Relaxed surfaces of KPt4Ge12 (Im-3)

Miller indices refer to the conventional cell with roughly a = 8.8 Å. A slab's termination, or an adsorbate's site, needn't be the most stable one. Unless it was free, the lattice is the bulk crystal's, which may come from another functional.

A (100) slab (36 Ge, 3 K and 12 Pt atoms), relaxed in r2SCAN with the first 17 atoms held:
51
Lattice="8.6957 0 0 0 8.6957 0 0 0 27.339" pbc="T T F"
Ge 4.348 3.043 12.128
Ge 4.348 5.653 12.128
Ge 3.083 0 12.168
Ge 5.612 0 12.168
Pt 2.174 2.174 13.037
Pt 6.522 2.174 13.037
Pt 2.174 6.522 13.037
Pt 6.522 6.522 13.037
Ge 0 1.305 13.947
Ge 1.265 4.348 13.906
Ge 7.431 4.348 13.906
Ge 0 7.391 13.947
Ge 3.043 1.265 15.211
Ge 5.653 1.265 15.211
K 4.348 4.348 15.211
Ge 3.043 7.431 15.211
Ge 5.653 7.431 15.211
Ge 8.671 1.253 7.978
Ge 8.672 7.423 7.981
Ge 1.242 4.334 8.077
Ge 7.403 4.334 8.082
Pt 2.108 2.161 8.781
Pt 6.536 2.159 8.778
Pt 2.104 6.511 8.776
Pt 6.539 6.512 8.769
Ge 4.32 3.038 9.565
Ge 4.322 5.64 9.559
Ge 3.061 8.679 9.571
Ge 5.591 8.678 9.573
Ge 1.258 3.074 10.909
Ge 7.409 3.069 10.895
Ge 1.256 5.615 10.911
Ge 7.409 5.611 10.895
K 8.687 8.694 11.022
Ge 0.003 1.128 16.419
Ge 1.307 4.389 16.448
Ge 7.385 4.419 16.454
Ge 0.038 7.292 16.488
Pt 6.57 2.158 17.392
Pt 2.253 6.478 17.448
Pt 2.076 2.176 17.462
Pt 6.589 6.496 17.554
Ge 3.151 0.009 17.774
Ge 5.617 8.691 17.868
Ge 4.413 5.556 18.163
Ge 4.413 3.105 18.288
Ge 8.609 3.159 18.462
Ge 1.474 5.147 19.364
Ge 7.635 5.341 19.529
K 0.146 8.625 19.713
Ge 2.597 2.914 20.008

A (100) slab (36 Ge, 3 K and 12 Pt atoms), relaxed in r2SCAN:
51
Lattice="8.6957 0 0 0 8.6957 0 0 0 28.6036" pbc="T T F"
Ge 2.927 4.201 7.963
Ge 5.449 5.074 8.321
Pt 4.844 2.655 8.817
Ge 4.868 8.591 8.993
Ge 2.73 1.387 9.136
Pt 3.473 6.416 9.181
K 8.493 8.534 9.524
Ge 7.106 2.919 9.933
Ge 0.951 3.003 9.937
Ge 1.25 5.486 9.903
Ge 7.349 5.424 10.021
Ge 4.389 2.998 11.243
Ge 4.428 5.521 11.274
Ge 3.155 8.507 11.263
Ge 5.655 8.6 11.456
Pt 2.169 2.05 11.929
Pt 2.182 6.367 12.056
Pt 6.574 6.429 12.14
Pt 6.511 2.084 12.21
Ge 1.295 4.201 12.901
Ge 0.029 1.159 12.984
Ge 7.472 4.242 13.009
Ge 0.053 7.292 13.012
Ge 3.018 1.139 14.158
Ge 3.055 7.302 14.242
K 4.355 4.214 14.275
Ge 5.656 7.302 14.307
Ge 5.694 1.139 14.392
Ge 1.238 4.242 15.54
Ge 8.658 7.293 15.537
Ge 8.682 1.159 15.565
Ge 7.416 4.2 15.649
Pt 2.2 2.084 16.339
Pt 2.137 6.43 16.409
Pt 6.529 6.367 16.492
Pt 6.542 2.05 16.621
Ge 3.056 8.601 17.092
Ge 4.322 2.999 17.306
Ge 4.283 5.521 17.276
Ge 5.556 8.505 17.289
Ge 1.363 5.424 18.528
Ge 1.607 2.92 18.616
Ge 7.762 3.005 18.611
Ge 7.462 5.487 18.646
K 0.22 8.535 19.026
Ge 5.982 1.39 19.413
Pt 5.238 6.418 19.368
Ge 3.845 8.593 19.556
Pt 3.868 2.658 19.733
Ge 3.262 5.077 20.23
Ge 5.784 4.204 20.587

A (310) slab (48 Ge, 4 K and 16 Pt atoms), relaxed in r2SCAN with the first 23 atoms held:
68
Lattice="8.6957 0 0 -4.3479 13.7491 0 0 0 26.8337" pbc="T T F"
Pt 2.174 0 11.642
Pt 6.522 0 11.642
Ge 4.348 5.262 12.48
Ge -1.265 9.762 12.604
Ge 1.265 9.762 12.604
Ge 0 0.588 12.754
Ge -1.305 6.475 12.842
Ge 1.305 6.475 12.842
Pt 2.174 4.125 13.017
Pt 6.522 4.125 13.017
K 4.348 10.999 13.017
Ge 3.043 1.775 13.192
Ge 5.653 1.775 13.192
Ge 4.348 7.662 13.28
Ge -1.265 12.237 13.43
Ge 1.265 12.237 13.43
Ge 0 2.987 13.554
Pt -2.174 8.249 14.392
Pt 2.174 8.249 14.392
Ge 4.348 13.512 15.23
Ge 3.083 4.262 15.354
Ge 5.612 4.262 15.354
Ge 0 8.837 15.504
Ge 0.001 5.369 8.269
Pt 2.202 5.602 9.102
Pt 6.497 5.601 9.103
Ge 0.001 10.674 9.88
Ge 1.193 1.575 10.05
K 4.349 2.68 9.998
Ge 7.506 1.573 10.052
Ge 4.349 6.189 10.111
Ge -3.099 11.954 10.187
Ge 3.1 11.955 10.187
Pt -2.186 9.7 10.304
Pt 2.188 9.701 10.304
Ge -1.293 7.389 10.505
Ge 1.296 7.389 10.506
Ge 1.281 4.008 10.701
Ge 7.418 4.007 10.701
Ge 4.349 8.589 10.807
Ge 0 12.938 10.876
Ge 3.111 0.982 15.544
Ge 5.587 0.981 15.544
K 0 5.548 15.553
Ge -3.094 10.013 15.886
Ge 3.093 10.012 15.887
Pt -2.184 12.398 15.872
Pt 2.184 12.398 15.872
Ge 0 2.346 15.998
Ge 0.001 11.251 15.992
Ge 3.079 6.67 16.124
Ge 5.618 6.67 16.123
Pt 2.189 2.723 17.174
Pt 6.506 2.722 17.175
Ge 1.282 0.453 17.679
Ge 7.415 0.453 17.684
Ge -0.001 7.885 17.841
Ge 4.348 3.531 17.942
Ge -3.06 11.618 18.174
Ge 3.058 11.62 18.176
Pt -2.129 6.868 18.414
Pt 2.128 6.869 18.415
Ge 3.095 9.11 18.385
Ge 5.6 9.109 18.385
Ge -1.268 4.59 18.458
Ge 1.267 4.59 18.457
Ge 4.347 5.869 18.768
K -0.001 13.66 18.769

A (110) slab (24 Ge, 2 K and 8 Pt atoms), relaxed in r2SCAN with the first 14 atoms held:
34
Lattice="7.5307 0 0 -2.5102 7.1 0 0 0 26.935" pbc="T T F"
Ge 3.537 1.226 11.218
Ge 5.044 3.357 11.218
Pt 1.255 1.775 12.112
Ge 1.483 4.276 12.14
Pt 3.765 5.325 12.112
Ge -1.483 6.374 12.084
Ge 4.997 0.193 13.006
Ge 6.504 2.324 13.006
Ge 0.023 5.309 13.929
Ge 2.533 1.985 14.264
Ge 3.994 4.05 14.264
K 0 0 15.186
Pt 3.765 0 15.186
Pt -1.255 3.55 15.186
Ge 5.461 1.464 8.058
Ge 1.571 0.36 8.32
Ge 5.205 5.499 8.32
K 2.439 3.6 8.68
Pt 3.851 0.036 9.048
Pt 6.27 3.457 9.048
Ge 0.037 1.527 9.954
Ge 3.594 6.556 9.954
Ge -0.11 5.403 10.195
Ge 1.029 3.051 16.056
Ge 2.487 5.113 16.056
Ge 5.018 1.777 16.531
Ge -1.556 4.824 17.332
Ge -0.046 6.959 17.332
Ge 3.381 2.934 18.026
Ge 6.561 0.686 18.164
Pt 1.186 1.798 18.201
Pt 3.721 5.383 18.201
Ge 0.006 3.802 18.95
Ge 1.438 5.827 18.95

A (301) slab (48 Ge, 4 K and 16 Pt atoms), relaxed in r2SCAN with the first 29 atoms held:
68
Lattice="8.6957 0 0 4.3479 13.7491 0 0 0 26.9098" pbc="T T F"
Ge 4.348 2.213 11.355
Ge 4.348 11.262 11.705
Ge 7.391 8.425 12.093
Ge 10 8.425 12.093
Ge 3.083 5.087 12.355
Ge 5.612 5.087 12.355
Pt 2.174 2.75 12.493
Pt 6.522 2.75 12.493
Ge 1.265 0.413 12.63
Ge 7.431 0.413 12.63
Ge 7.391 10.824 12.892
Ge 10 10.824 12.892
Ge 4.348 7.987 13.28
Ge 8.696 3.287 13.63
K 4.348 0 13.867
Pt 2.174 6.875 13.867
Pt 6.522 6.875 13.867
Ge 4.348 10.462 14.105
Ge 8.696 5.762 14.455
Ge 3.043 2.925 14.843
Ge 5.653 2.925 14.843
Ge 5.612 13.337 15.105
Ge 11.779 13.337 15.105
Pt 6.522 10.999 15.242
Pt 10.87 10.999 15.242
Ge 7.431 8.662 15.38
Ge 9.96 8.662 15.38
Ge 3.043 5.324 15.642
Ge 5.653 5.324 15.642
Ge 8.696 5.141 7.939
K 4.348 10.879 8.306
Pt 2.141 4.117 8.482
Pt 6.554 4.117 8.482
Ge 8.696 7.468 8.723
Ge 4.348 3.262 9.071
Ge 1.224 0.289 9.565
Ge 7.472 0.289 9.565
Pt 6.548 8.164 9.768
Pt 10.843 8.164 9.768
Ge 3.073 5.869 9.912
Ge 5.622 5.869 9.912
Ge 7.462 10.407 9.936
Ge 9.929 10.407 9.936
Ge 1.273 2.668 10.196
Ge 7.422 2.668 10.196
Ge 8.696 13.527 10.721
Ge 4.348 8.757 10.874
Pt 6.558 12.375 11.067
Pt 10.833 12.375 11.067
K 8.696 5.497 11.292
Ge 8.696 2.449 16.073
Ge 8.696 11.691 16.376
Pt 2.181 1.298 16.699
Pt 6.515 1.298 16.699
K 4.348 8.357 16.775
Ge 8.696 4.908 16.877
Ge 4.348 0.311 17.096
Ge 5.636 12.682 17.578
Ge 11.755 12.682 17.578
Ge 6.972 10.478 17.749
Ge 10.419 10.478 17.749
Ge 3.024 3.268 17.867
Ge 5.672 3.268 17.867
Pt 2.177 5.605 17.943
Pt 6.519 5.605 17.943
Ge 7.484 7.864 17.876
Ge 9.908 7.864 17.876
Ge 4.348 5.463 18.951

A (310) slab (96 Ge, 8 K and 32 Pt atoms), relaxed in r2SCAN:
136
Lattice="8.6957 0 0 0 27.4983 0 0 0 26.5593" pbc="T T F"
Pt 2.209 5.699 8.177
Pt 6.487 5.699 8.177
K 0 16.267 8.615
Ge 4.348 24.394 8.794
Ge 1.196 1.702 8.949
Ge 7.5 1.702 8.949
Ge 0 10.746 8.912
K 4.348 2.724 8.979
Pt 2.169 23.413 9.136
Pt 6.527 23.413 9.136
Ge 1.257 25.663 9.078
Ge 7.439 25.663 9.078
Ge 4.348 6.197 9.156
Ge 3.082 12.015 9.154
Ge 5.614 12.015 9.154
Ge 0 19.941 9.241
Pt 2.184 9.744 9.318
Pt 6.512 9.744 9.318
Ge 3.134 21.163 9.289
Ge 5.561 21.163 9.289
Ge 2.244 18.807 9.423
Ge 6.452 18.807 9.423
Ge 1.279 7.448 9.535
Ge 7.417 7.448 9.535
Ge 0 22.376 9.46
Ge 1.268 4.125 9.708
Ge 7.428 4.125 9.708
Ge 0 13.063 9.691
Ge 4.348 26.669 9.7
Ge 4.348 8.628 9.781
Ge 3.065 16.234 9.977
Ge 5.631 16.234 9.977
Pt 2.199 0.023 10.394
Pt 6.497 0.023 10.394
Pt 2.176 13.881 10.471
Pt 6.52 13.881 10.471
Ge 0 0.661 11.455
Ge 4.348 5.24 11.493
Ge 3.088 23.573 11.461
Ge 5.608 23.573 11.461
Ge 1.261 9.807 11.617
Ge 7.435 9.807 11.617
Ge 4.348 14.257 11.662
Ge 0 18.993 11.651
Ge 3.102 20.174 11.731
Ge 5.593 20.174 11.731
Ge 1.303 6.496 11.856
Ge 7.393 6.496 11.856
Pt 2.172 17.841 11.876
Pt 6.523 17.841 11.876
Pt 2.167 4.12 12.016
Pt 6.528 4.12 12.016
K 4.348 10.96 12.035
Ge 0 21.47 11.98
K 0 24.731 11.956
Ge 3.042 1.755 12.08
Ge 5.653 1.755 12.08
Ge 1.233 15.54 12.114
Ge 7.462 15.54 12.114
Ge 4.348 7.68 12.216
Ge 3.071 25.993 12.211
Ge 5.624 25.993 12.211
Ge 1.297 12.278 12.261
Ge 7.399 12.278 12.261
Ge 4.348 16.768 12.446
Ge 0 2.97 12.575
Pt 2.167 21.972 13.148
Pt 6.528 21.972 13.148
Pt 2.167 8.276 13.411
Pt 6.528 8.276 13.411
Ge 0 27.279 13.984
Ge 4.348 13.48 14.114
Ge 3.071 4.256 14.349
Ge 5.624 4.256 14.349
Ge 1.297 17.97 14.298
Ge 7.399 17.97 14.298
Ge 4.348 22.569 14.344
Ge 1.233 14.708 14.445
Ge 7.462 14.708 14.445
Ge 3.042 0.995 14.479
Ge 5.653 0.995 14.479
K 4.348 19.288 14.524
Pt 2.167 26.128 14.543
Pt 6.528 26.128 14.543
K 0 5.517 14.603
Ge 0 8.778 14.579
Pt 2.172 12.407 14.683
Pt 6.523 12.407 14.683
Ge 1.303 23.752 14.703
Ge 7.393 23.752 14.703
Ge 3.102 10.074 14.828
Ge 5.593 10.074 14.828
Ge 0 11.255 14.908
Ge 4.348 15.991 14.898
Ge 1.261 20.441 14.942
Ge 7.435 20.441 14.942
Ge 0 2.089 15.104
Ge 3.088 6.675 15.099
Ge 5.608 6.675 15.099
Ge 4.348 25.009 15.066
Pt 2.176 16.367 16.088
Pt 6.52 16.367 16.088
Pt 2.199 2.727 16.165
Pt 6.497 2.727 16.165
Ge 3.065 14.014 16.582
Ge 5.631 14.014 16.582
Ge 4.348 21.62 16.779
Ge 4.348 3.579 16.859
Ge 0 17.185 16.868
Ge 1.268 26.123 16.851
Ge 7.428 26.123 16.851
Ge 1.279 22.8 17.024
Ge 7.417 22.8 17.024
Ge 0 7.872 17.099
Ge 2.244 11.441 17.137
Ge 6.452 11.441 17.137
Pt 2.184 20.504 17.242
Pt 6.512 20.504 17.242
Ge 3.134 9.085 17.271
Ge 5.561 9.085 17.271
Ge 0 10.307 17.319
Pt 2.169 6.835 17.423
Pt 6.527 6.835 17.423
Ge 3.082 18.233 17.405
Ge 5.614 18.233 17.405
Ge 4.348 24.051 17.403
Ge 1.257 4.585 17.481
Ge 7.439 4.585 17.481
K 4.348 0.026 17.58
Ge 1.196 1.048 17.61
Ge 7.5 1.048 17.61
Ge 0 19.502 17.647
Ge 4.348 5.854 17.765
K 0 13.981 17.944
Pt 2.209 24.549 18.383
Pt 6.487 24.549 18.383
